Relaxed structures: Pnma IrSi(101) on Pmc21 AlInN2(010) [wurtzite (10-10)]

2 cells of IrSi(101) on 3 of AlInN2(010), with [010] along [100]; the film is strained by +1.2% and −3.5% in the plane and +1.2% along its normal. The learned potential PET-MAD placed the film on the substrate, for up to three pairs of terminations. DFT then relaxed up to 6 Å on each side of the interface, with the rest of the substrate held and the rest of the film rigid, and the same atoms of each slab alone.

The strained slab of Pnma IrSi(101) alone (24 Ir and 24 Si atoms), relaxed in r2SCAN+rVV10:
48
Lattice="3.288 0 0 0 16.1045 0 0 0 25.6" pbc="T T F"
Si 3.285 6.982 7.101
Si 3.285 15.034 7.101
Si 3.286 3.462 7.548
Si 3.285 11.514 7.548
Ir 1.641 5.249 7.703
Ir 1.641 13.301 7.703
Ir 3.286 1.135 7.924
Ir 3.286 9.187 7.924
Ir 1.642 3.011 9.434
Ir 1.642 11.063 9.434
Ir 3.286 6.892 9.516
Ir 3.286 14.944 9.516
Si 1.642 0.618 9.599
Si 1.642 8.67 9.599
Si 1.642 5.232 10.204
Si 1.642 13.284 10.204
Si 3.286 3.322 11.191
Si 3.286 11.375 11.191
Si 3.286 7.947 11.703
Si 3.286 15.999 11.703
Ir 1.641 1.593 11.904
Ir 1.641 9.646 11.904
Ir 3.286 5.57 11.975
Ir 3.286 13.622 11.975
Ir 1.641 7.453 13.624
Ir 1.641 15.505 13.624
Ir 3.286 3.4 13.671
Ir 3.286 11.452 13.671
Si 1.643 5.077 13.875
Si 1.643 13.13 13.875
Si 1.641 1.667 14.417
Si 1.641 9.72 14.417
Si 3.287 7.824 15.347
Si 3.287 15.876 15.347
Si 3.286 4.403 15.973
Si 3.286 12.456 15.973
Ir 3.283 2.011 16.133
Ir 1.639 6.151 16.07
Ir 3.283 10.064 16.133
Ir 1.639 14.203 16.07
Ir 1.641 3.868 17.676
Ir 1.641 11.92 17.676
Ir 3.284 7.823 17.825
Ir 3.284 15.875 17.825
Si 1.639 1.548 18.015
Si 1.639 9.6 18.015
Si 1.635 6.103 18.463
Si 1.635 14.155 18.463
